Relaxed structures from a DFT study of interstitial H in HfZrO4 (P-1)

They can include metastable forms and reference structures, such as a clean host or a free molecule. Learned potentials proposed many of the starting structures, and made any amorphous part.

A periodic cell (HHf12O48Zr12, net moment 1 μB), relaxed in DD-RSH-CAM:
73
Lattice="-6.0065 5.1987 -5.2178 -6.0416 -5.2094 -5.2139 -3.3502 0.0228 10.493" pbc="T T T"
O -8.523 -0.872 -7.022
Zr -10.272 0.181 -6.671
Hf -7.373 -2.394 -6.3
Hf -7.347 2.819 -6.316
O -9.085 1.721 -6.061
O -10.936 -1.267 -5.316
O -6.283 -3.926 -5.083
O -11.374 1.264 -5.069
O -6.258 1.27 -5.098
O -8.125 -1.708 -4.413
O -8.107 3.485 -4.431
Hf -9.833 -2.813 -4.094
Hf -9.826 2.404 -4.119
Zr -12.077 -0.209 -3.656
Zr -6.947 -0.199 -3.676
O -8.643 0.906 -3.387
O -10.507 -1.328 -2.704
O -5.372 -1.317 -2.711
O -5.327 3.88 -2.726
O -5.767 -3.836 -2.469
O -10.952 1.357 -2.46
O -5.803 1.358 -2.47
O -12.814 -0.871 -1.787
O -7.675 -0.879 -1.8
O -2.533 -0.875 -1.812
O -7.646 4.318 -1.808
Zr -14.518 0.243 -1.484
Zr -9.379 0.237 -1.484
Zr -4.234 0.23 -1.501
Hf -6.489 -2.373 -1.057
Hf -6.468 2.817 -1.066
O -8.157 1.723 -0.759
O -3.05 1.731 -0.776
O -8.181 -3.497 -0.747
O -10.002 -1.277 -0.103
O -4.913 -1.264 -0.106
O -10.456 1.28 0.135
O -5.352 1.281 0.155
O -12.427 -1.657 0.802
O -7.219 -1.705 0.823
O -7.21 3.501 0.81
Hf -8.959 -2.799 1.138
Hf -8.924 2.402 1.12
H -13.29 -0.054 1.236
Zr -0.92 -0.219 1.53
Zr -10.989 -0.282 1.614
Zr -6.036 -0.212 1.565
O -12.97 0.72 1.717
O -2.597 0.907 1.849
O -7.769 -4.302 1.863
O -7.738 0.897 1.863
O -4.451 -1.337 2.509
O -9.586 3.885 2.529
O -9.408 -1.366 2.651
O -10.09 -3.863 2.784
O -10.028 1.389 2.781
O -4.899 1.366 2.77
O -6.718 -0.838 3.479
Zr -8.472 0.238 3.745
Zr -3.35 0.238 3.739
Hf -5.59 -2.392 4.182
Hf -5.585 2.846 4.182
O -7.335 -3.443 4.473
O -7.274 1.735 4.485
O -4.034 -1.253 5.14
O -9.149 3.97 5.15
O -9.155 -1.25 5.208
O -4.474 1.29 5.383
O -6.326 -1.766 6.112
Hf -8.116 -2.713 6.338
Hf -8.026 2.401 6.347
Zr -5.15 -0.198 6.789
O -6.855 0.9 7.093

A periodic cell (HHf12O48Zr12, charge -1), relaxed in DD-RSH-CAM:
73
Lattice="-6.0065 5.1987 -5.2178 -6.0416 -5.2094 -5.2139 -3.3502 0.0228 10.493" pbc="T T T"
O -8.575 -0.941 -7.074
Zr -10.248 0.198 -6.741
Hf -7.397 -2.43 -6.329
Hf -7.355 2.799 -6.338
O -9.102 1.713 -6.022
O -10.927 -1.285 -5.339
O -6.467 1.351 -5.157
O -6.237 -3.982 -5.081
O -11.375 1.261 -5.071
O -8.145 3.537 -4.468
O -8.125 -1.693 -4.442
Hf -9.793 -2.829 -4.09
Hf -9.797 2.377 -4.127
Zr -12.05 -0.224 -3.686
Zr -6.837 -0.214 -3.748
O -8.584 0.916 -3.376
O -5.326 -1.377 -2.736
O -10.474 -1.338 -2.715
O -5.353 3.807 -2.749
O -5.803 -3.885 -2.471
O -10.903 1.343 -2.461
O -5.763 1.293 -2.484
O -2.555 -0.921 -1.864
O -12.771 -0.874 -1.809
O -7.637 -0.911 -1.844
O -7.649 4.271 -1.817
Zr -14.475 0.212 -1.455
Zr -9.32 0.221 -1.52
Zr -4.202 0.22 -1.5
Hf -6.463 -2.388 -1.079
Hf -6.435 2.804 -1.079
O -8.163 -3.504 -0.742
O -3.002 1.643 -0.679
O -8.131 1.682 -0.739
O -10.014 -1.265 -0.104
O -4.919 -1.27 -0.114
O -10.463 1.272 0.153
O -5.341 1.276 0.152
O -12.357 -1.693 0.786
O -7.224 -1.701 0.803
O -7.2 3.495 0.797
Hf -8.919 -2.815 1.13
Hf -8.901 2.363 1.134
Zr -0.882 -0.264 1.508
Zr -11.154 -0.232 1.549
Zr -6.041 -0.211 1.556
O -7.721 -4.298 1.862
O -12.85 0.9 1.876
O -7.712 0.899 1.891
O -2.56 0.911 1.885
O -9.607 -1.346 2.511
O -4.469 -1.341 2.506
O -9.575 3.867 2.513
O -9.996 -3.869 2.799
O -10.03 1.341 2.764
O -4.886 1.347 2.772
O -6.768 -0.893 3.45
Zr -3.316 0.222 3.729
Zr -8.461 0.218 3.85
Hf -5.56 -2.38 4.172
Hf -5.545 2.852 4.157
O -7.298 1.819 4.392
O -7.264 -3.497 4.49
O -9.218 -1.369 5.092
O -4.003 -1.27 5.12
O -9.139 3.931 5.122
O -4.443 1.285 5.379
H -8.077 0.271 5.921
O -6.331 -1.683 6.043
Hf -8.005 2.264 6.3
Hf -8.038 -2.82 6.353
Zr -5.132 -0.198 6.794
O -6.616 1.108 7.274

A periodic cell (HHf12O48Zr12, net moment 1 μB), relaxed in DD-RSH-CAM:
73
Lattice="-6.0065 5.1987 -5.2178 -6.0416 -5.2094 -5.2139 -3.3502 0.0228 10.493" pbc="T T T"
O -8.543 -0.887 -7.051
Zr -10.229 0.228 -6.738
Hf -7.349 -2.378 -6.312
Hf -7.331 2.812 -6.31
O -9.048 1.708 -5.994
O -10.912 -1.237 -5.332
O -6.242 -3.93 -5.117
O -11.394 1.306 -5.086
O -6.22 1.276 -5.105
O -8.085 -1.689 -4.43
O -8.081 3.502 -4.439
Hf -9.795 -2.785 -4.128
Hf -9.807 2.419 -4.118
Zr -12.043 -0.21 -3.692
Zr -6.902 -0.188 -3.704
O -8.612 0.908 -3.377
O -5.36 -1.339 -2.758
O -10.472 -1.29 -2.725
O -5.309 3.863 -2.744
O -5.796 -3.847 -2.498
O -10.942 1.367 -2.479
O -5.791 1.351 -2.491
O -12.793 -0.869 -1.81
O -7.642 -0.871 -1.767
O -2.531 -0.904 -1.833
O -7.586 4.358 -1.803
Zr -14.481 0.243 -1.481
Zr -9.345 0.248 -1.507
Zr -4.222 0.24 -1.507
Hf -6.456 -2.402 -1.143
Hf -6.434 2.829 -1.079
O -8.193 -3.462 -0.761
O -8.157 1.748 -0.774
O -2.993 1.725 -0.788
O -10.021 -1.27 -0.099
O -4.914 -1.264 -0.143
O -10.464 1.278 0.145
O -5.29 1.327 0.098
O -12.335 -1.69 0.819
O -7.179 3.498 0.813
O -7.189 -1.857 0.903
Hf -9.08 -2.854 1.101
Hf -8.89 2.39 1.122
H -6.778 -2.578 1.393
Zr -0.885 -0.217 1.513
Zr -11.153 -0.187 1.561
Zr -5.904 -0.147 1.591
O -7.735 -4.248 1.847
O -7.751 0.872 1.838
O -2.577 0.91 1.818
O -12.851 0.916 1.869
O -9.604 -1.352 2.509
O -9.565 3.871 2.534
O -4.291 -1.35 2.58
O -4.858 1.436 2.747
O -10.064 -3.859 2.758
O -10.04 1.356 2.776
O -6.715 -0.866 3.442
Zr -8.432 0.237 3.711
Zr -3.325 0.224 3.699
Hf -5.566 2.859 4.137
Hf -5.535 -2.361 4.171
O -7.271 -3.472 4.464
O -7.263 1.746 4.456
O -9.13 -1.243 5.124
O -9.115 3.961 5.137
O -4.001 -1.248 5.161
O -4.503 1.267 5.358
O -6.324 -1.705 6.043
Hf -8.034 -2.79 6.328
Hf -8.005 2.415 6.346
Zr -5.15 -0.234 6.787
O -6.833 0.915 7.091
